Relaxed structures: Fm-3m Al(111) on P4/mmm Ca3BN3(110)

6 cells of Al(111) on 1 of Ca3BN3(110), with [1-21] along [1-10]; the film is strained by +2.9% and −4.0% in the plane and +0.8% along its normal. The learned potential PET-MAD placed the film on the substrate, for up to three pairs of terminations. DFT then relaxed up to 6 Å on each side of the interface, with the rest of the substrate held and the rest of the film rigid, and the same atoms of each slab alone.

The interface (Al36B9Ca27N27), relaxed in r2SCAN+rVV10:
99
Lattice="5.0128 0 0 0 8.0988 0 0 0 48" pbc="T T F"
Ca 2.508 2.194 6.677
N 5.007 2.688 6.732
B 0 4.04 6.684
N 0.003 5.391 6.74
Ca 2.509 5.897 6.677
Ca 0.003 8.097 6.814
N 2.503 8.093 6.787
Ca 0 2.271 9.188
N 2.504 2.705 9.198
B 2.507 4.05 9.192
N 2.509 5.395 9.203
Ca 0.002 5.825 9.19
N 0 8.097 9.2
Ca 2.507 8.096 9.234
Ca 0 0 11.699
N 2.506 0 11.699
Ca 2.506 2.25 11.699
N 0 2.703 11.699
B 0 4.049 11.699
N 0 5.396 11.699
Ca 2.506 5.848 11.699
N 0 0 14.205
Ca 2.506 0 14.205
Ca 0 2.25 14.205
N 2.506 2.703 14.205
B 2.506 4.049 14.205
N 2.506 5.396 14.205
Ca 0 5.848 14.205
Ca 0 0 16.712
N 2.506 0 16.712
Ca 2.506 2.25 16.712
N 0 2.703 16.712
B 0 4.049 16.712
N 0 5.396 16.712
Ca 2.506 5.848 16.712
N 0 0 19.218
Ca 2.506 0 19.218
Ca 0 2.25 19.218
N 2.506 2.703 19.218
B 2.506 4.049 19.218
N 2.506 5.396 19.218
Ca 0 5.848 19.218
Ca 0 0 21.725
N 2.506 0 21.725
Ca 2.506 2.25 21.725
N 0 2.703 21.725
B 0 4.049 21.725
N 0 5.396 21.725
Ca 2.506 5.848 21.725
Ca 2.506 0.036 24.219
Ca 0.001 2.268 24.188
N 2.508 2.656 24.196
B 2.506 3.999 24.208
N 2.504 5.351 24.21
Ca 5.01 5.827 24.239
N 5.012 8.081 24.261
N 0.004 2.82 26.486
Ca 0.001 0.08 26.645
Ca 2.501 5.772 26.649
B 5.01 4.135 26.71
N 5.005 5.51 26.769
N 2.502 8.082 26.794
Ca 2.512 2.326 26.909
Al 2.506 7.785 28.68
Al 4.99 5.897 28.826
Al 2.476 4.84 29.642
Al 4.993 0.528 29.813
Al 4.971 3.371 29.818
Al 2.471 1.996 29.989
Al 1.534 6.084 32.004
Al 4.039 4.751 32.065
Al 4.041 7.409 32.084
Al 1.557 0.641 32.166
Al 4.101 2.023 32.182
Al 1.563 3.395 32.165
Al 3.236 0.676 34.468
Al 0.73 2.026 34.468
Al 3.236 3.376 34.468
Al 0.73 4.726 34.468
Al 3.236 6.075 34.468
Al 0.73 7.425 34.468
Al 4.907 0.676 36.783
Al 2.401 2.026 36.783
Al 4.907 3.376 36.783
Al 2.401 4.726 36.783
Al 4.907 6.075 36.783
Al 2.401 7.425 36.783
Al 1.519 0.671 39.088
Al 4.025 2.021 39.088
Al 1.519 3.37 39.088
Al 4.025 4.72 39.088
Al 1.519 6.07 39.088
Al 4.025 7.42 39.088
Al 3.162 0.662 41.417
Al 0.656 2.012 41.417
Al 3.162 3.362 41.417
Al 0.656 4.712 41.417
Al 3.162 6.062 41.417
Al 0.656 7.412 41.417

The strained slab of Fm-3m Al(111) alone (Al36), relaxed in r2SCAN+rVV10:
36
Lattice="5.0128 0 0 0 8.0988 0 0 0 25.6" pbc="T T F"
Al 4.892 0.665 6.957
Al 2.385 2.015 6.957
Al 4.892 3.365 6.957
Al 2.385 4.715 6.957
Al 4.892 6.064 6.957
Al 2.385 7.414 6.957
Al 1.526 0.668 9.336
Al 4.033 2.018 9.336
Al 1.526 3.368 9.336
Al 4.033 4.718 9.336
Al 1.526 6.067 9.336
Al 4.033 7.417 9.336
Al 3.187 0.669 11.643
Al 0.681 2.019 11.643
Al 3.187 3.369 11.643
Al 0.681 4.719 11.643
Al 3.187 6.069 11.643
Al 0.681 7.418 11.643
Al 4.858 0.669 13.957
Al 2.352 2.019 13.957
Al 4.858 3.369 13.957
Al 2.352 4.719 13.957
Al 4.858 6.069 13.957
Al 2.352 7.418 13.957
Al 1.47 0.664 16.262
Al 3.976 2.014 16.262
Al 1.47 3.364 16.262
Al 3.976 4.713 16.262
Al 1.47 6.063 16.262
Al 3.976 7.413 16.262
Al 3.113 0.656 18.592
Al 0.607 2.005 18.592
Al 3.113 3.355 18.592
Al 0.607 4.705 18.592
Al 3.113 6.055 18.592
Al 0.607 7.405 18.592
